Relaxed structures: Al

A uniaxial stress strained pure Al along [0001]. Positive strain is tensile. The atoms and the rest of the lattice relaxed, so that the only stress is the imposed one.

Al (P63/mmc), relaxed in vdW-DF3-opt1 (Quantum ESPRESSO):
{"group": "P6_3/mmc", "cell": {"a": 2.846, "c": 4.706}, "sites": [["Al", "2c", "1/3", "2/3", 0.25]]}

Al (P63/mmc), relaxed in vdW-DF2 (SIESTA):
{"group": "P6_3/mmc", "cell": {"a": 2.887, "c": 4.864}, "sites": [["Al", "2c", "1/3", "2/3", 0.25]]}

Al (P63/mmc), -1.6% uniaxial strain along [0001], relaxed in r2SCAN (our DFT code):
{"group": "P6_3/mmc", "cell": {"a": 2.835, "c": 4.565}, "sites": [["Al", "2c", "1/3", "2/3", 0.25]]}

Al (P63/mmc), -1.6% uniaxial strain along [0001], relaxed in PBEsol (VASP):
{"group": "P6_3/mmc", "cell": {"a": 2.852, "c": 4.596}, "sites": [["Al", "2c", "1/3", "2/3", 0.25]]}

Al (P63/mmc), -1.6% uniaxial strain along [0001], relaxed in LDA (our DFT code):
{"group": "P6_3/mmc", "cell": {"a": 2.829, "c": 4.563}, "sites": [["Al", "2c", "1/3", "2/3", 0.25]]}

Al (P63/mmc), -1.6% uniaxial strain along [0001], relaxed in vdW-DF3-opt1 (Quantum ESPRESSO):
{"group": "P6_3/mmc", "cell": {"a": 2.857, "c": 4.63}, "sites": [["Al", "2c", "1/3", "2/3", 0.25]]}

Al (P63/mmc), -1.6% uniaxial strain along [0001], relaxed in MS2 (GPAW):
{"group": "P6_3/mmc", "cell": {"a": 2.858, "c": 4.609}, "sites": [["Al", "2c", "1/3", "2/3", 0.25]]}

Al (P63/mmc), -1.6% uniaxial strain along [0001], relaxed in HSE06 (our DFT code):
{"group": "P6_3/mmc", "cell": {"a": 2.843, "c": 4.665}, "sites": [["Al", "2c", "1/3", "2/3", 0.25]]}

Al (P63/mmc), -1.6% uniaxial strain along [0001], relaxed in HISS (our DFT code):
{"group": "P6_3/mmc", "cell": {"a": 2.829, "c": 4.646}, "sites": [["Al", "2c", "1/3", "2/3", 0.25]]}

Al (P63/mmc), -1.6% uniaxial strain along [0001], relaxed in vdW-DF2 (SIESTA):
{"group": "P6_3/mmc", "cell": {"a": 2.9, "c": 4.786}, "sites": [["Al", "2c", "1/3", "2/3", 0.25]]}

Al (P63/mmc), -0.8% uniaxial strain along [0001], relaxed in r2SCAN (our DFT code):
{"group": "P6_3/mmc", "cell": {"a": 2.829, "c": 4.602}, "sites": [["Al", "2c", "1/3", "2/3", 0.25]]}

Al (P63/mmc), -0.8% uniaxial strain along [0001], relaxed in PBEsol (VASP):
{"group": "P6_3/mmc", "cell": {"a": 2.845, "c": 4.633}, "sites": [["Al", "2c", "1/3", "2/3", 0.25]]}

Al (P63/mmc), -0.8% uniaxial strain along [0001], relaxed in LDA (our DFT code):
{"group": "P6_3/mmc", "cell": {"a": 2.822, "c": 4.601}, "sites": [["Al", "2c", "1/3", "2/3", 0.25]]}

Al (P63/mmc), -0.8% uniaxial strain along [0001], relaxed in vdW-DF3-opt1 (Quantum ESPRESSO):
{"group": "P6_3/mmc", "cell": {"a": 2.851, "c": 4.668}, "sites": [["Al", "2c", "1/3", "2/3", 0.25]]}

Al (P63/mmc), -0.8% uniaxial strain along [0001], relaxed in MS2 (GPAW):
{"group": "P6_3/mmc", "cell": {"a": 2.851, "c": 4.646}, "sites": [["Al", "2c", "1/3", "2/3", 0.25]]}

Al (P63/mmc), -0.8% uniaxial strain along [0001], relaxed in HSE06 (our DFT code):
{"group": "P6_3/mmc", "cell": {"a": 2.832, "c": 4.703}, "sites": [["Al", "2c", "1/3", "2/3", 0.25]]}

Al (P63/mmc), -0.8% uniaxial strain along [0001], relaxed in HISS (our DFT code):
{"group": "P6_3/mmc", "cell": {"a": 2.821, "c": 4.684}, "sites": [["Al", "2c", "1/3", "2/3", 0.25]]}

Al (P63/mmc), -0.8% uniaxial strain along [0001], relaxed in vdW-DF2 (SIESTA):
{"group": "P6_3/mmc", "cell": {"a": 2.893, "c": 4.825}, "sites": [["Al", "2c", "1/3", "2/3", 0.25]]}

Al (P63/mmc), +0.8% uniaxial strain along [0001], relaxed in r2SCAN (our DFT code):
{"group": "P6_3/mmc", "cell": {"a": 2.823, "c": 4.676}, "sites": [["Al", "2c", "1/3", "2/3", 0.25]]}

Al (P63/mmc), +0.8% uniaxial strain along [0001], relaxed in PBEsol (VASP):
{"group": "P6_3/mmc", "cell": {"a": 2.837, "c": 4.708}, "sites": [["Al", "2c", "1/3", "2/3", 0.25]]}

Al (P63/mmc), +0.8% uniaxial strain along [0001], relaxed in LDA (our DFT code):
{"group": "P6_3/mmc", "cell": {"a": 2.813, "c": 4.675}, "sites": [["Al", "2c", "1/3", "2/3", 0.25]]}

Al (P63/mmc), +0.8% uniaxial strain along [0001], relaxed in vdW-DF3-opt1 (Quantum ESPRESSO):
{"group": "P6_3/mmc", "cell": {"a": 2.841, "c": 4.743}, "sites": [["Al", "2c", "1/3", "2/3", 0.25]]}

Al (P63/mmc), +0.8% uniaxial strain along [0001], relaxed in MS2 (GPAW):
{"group": "P6_3/mmc", "cell": {"a": 2.842, "c": 4.721}, "sites": [["Al", "2c", "1/3", "2/3", 0.25]]}

Al (P63/mmc), +0.8% uniaxial strain along [0001], relaxed in HSE06 (our DFT code):
{"group": "P6_3/mmc", "cell": {"a": 2.823, "c": 4.779}, "sites": [["Al", "2c", "1/3", "2/3", 0.25]]}

Al (P63/mmc), +0.8% uniaxial strain along [0001], relaxed in HISS (our DFT code):
{"group": "P6_3/mmc", "cell": {"a": 2.812, "c": 4.759}, "sites": [["Al", "2c", "1/3", "2/3", 0.25]]}

Al (P63/mmc), +0.8% uniaxial strain along [0001], relaxed in vdW-DF2 (SIESTA):
{"group": "P6_3/mmc", "cell": {"a": 2.882, "c": 4.903}, "sites": [["Al", "2c", "1/3", "2/3", 0.25]]}

Al (P63/mmc), +1.6% uniaxial strain along [0001], relaxed in r2SCAN (our DFT code):
{"group": "P6_3/mmc", "cell": {"a": 2.81, "c": 4.714}, "sites": [["Al", "2c", "1/3", "2/3", 0.25]]}

Al (P63/mmc), +1.6% uniaxial strain along [0001], relaxed in PBEsol (VASP):
{"group": "P6_3/mmc", "cell": {"a": 2.827, "c": 4.746}, "sites": [["Al", "2c", "1/3", "2/3", 0.25]]}

Al (P63/mmc), +1.6% uniaxial strain along [0001], relaxed in LDA (our DFT code):
{"group": "P6_3/mmc", "cell": {"a": 2.804, "c": 4.712}, "sites": [["Al", "2c", "1/3", "2/3", 0.25]]}

Al (P63/mmc), +1.6% uniaxial strain along [0001], relaxed in vdW-DF3-opt1 (Quantum ESPRESSO):
{"group": "P6_3/mmc", "cell": {"a": 2.83, "c": 4.781}, "sites": [["Al", "2c", "1/3", "2/3", 0.25]]}

Al (P63/mmc), +1.6% uniaxial strain along [0001], relaxed in MS2 (GPAW):
{"group": "P6_3/mmc", "cell": {"a": 2.831, "c": 4.759}, "sites": [["Al", "2c", "1/3", "2/3", 0.25]]}

Al (P63/mmc), +1.6% uniaxial strain along [0001], relaxed in HSE06 (our DFT code):
{"group": "P6_3/mmc", "cell": {"a": 2.821, "c": 4.817}, "sites": [["Al", "2c", "1/3", "2/3", 0.25]]}

Al (P63/mmc), +1.6% uniaxial strain along [0001], relaxed in HISS (our DFT code):
{"group": "P6_3/mmc", "cell": {"a": 2.81, "c": 4.797}, "sites": [["Al", "2c", "1/3", "2/3", 0.25]]}

Al (P63/mmc), +1.6% uniaxial strain along [0001], relaxed in vdW-DF2 (SIESTA):
{"group": "P6_3/mmc", "cell": {"a": 2.878, "c": 4.942}, "sites": [["Al", "2c", "1/3", "2/3", 0.25]]}

Al (P63/mmc), +1.6% uniaxial strain along [0001], other dimensions held, relaxed in r2SCAN (our DFT code):
{"group": "P6_3/mmc", "cell": {"a": 2.825, "c": 4.714}, "sites": [["Al", "2c", "1/3", "2/3", 0.25]]}

Al (P63/mmc), +1.6% uniaxial strain along [0001], other dimensions held, relaxed in PBEsol (VASP):
{"group": "P6_3/mmc", "cell": {"a": 2.84, "c": 4.746}, "sites": [["Al", "2c", "1/3", "2/3", 0.25]]}

Al (P63/mmc), +1.6% uniaxial strain along [0001], other dimensions held, relaxed in LDA (our DFT code):
{"group": "P6_3/mmc", "cell": {"a": 2.818, "c": 4.712}, "sites": [["Al", "2c", "1/3", "2/3", 0.25]]}

Al (P63/mmc), +1.6% uniaxial strain along [0001], other dimensions held, relaxed in vdW-DF3-opt1 (Quantum ESPRESSO):
{"group": "P6_3/mmc", "cell": {"a": 2.846, "c": 4.781}, "sites": [["Al", "2c", "1/3", "2/3", 0.25]]}

Al (P63/mmc), +1.6% uniaxial strain along [0001], other dimensions held, relaxed in MS2 (GPAW):
{"group": "P6_3/mmc", "cell": {"a": 2.846, "c": 4.759}, "sites": [["Al", "2c", "1/3", "2/3", 0.25]]}

Al (P63/mmc), +1.6% uniaxial strain along [0001], other dimensions held, relaxed in HSE06 (our DFT code):
{"group": "P6_3/mmc", "cell": {"a": 2.827, "c": 4.817}, "sites": [["Al", "2c", "1/3", "2/3", 0.25]]}

Al (P63/mmc), +1.6% uniaxial strain along [0001], other dimensions held, relaxed in HISS (our DFT code):
{"group": "P6_3/mmc", "cell": {"a": 2.815, "c": 4.797}, "sites": [["Al", "2c", "1/3", "2/3", 0.25]]}

Al (P63/mmc), +1.6% uniaxial strain along [0001], other dimensions held, relaxed in vdW-DF2 (SIESTA):
{"group": "P6_3/mmc", "cell": {"a": 2.887, "c": 4.942}, "sites": [["Al", "2c", "1/3", "2/3", 0.25]]}
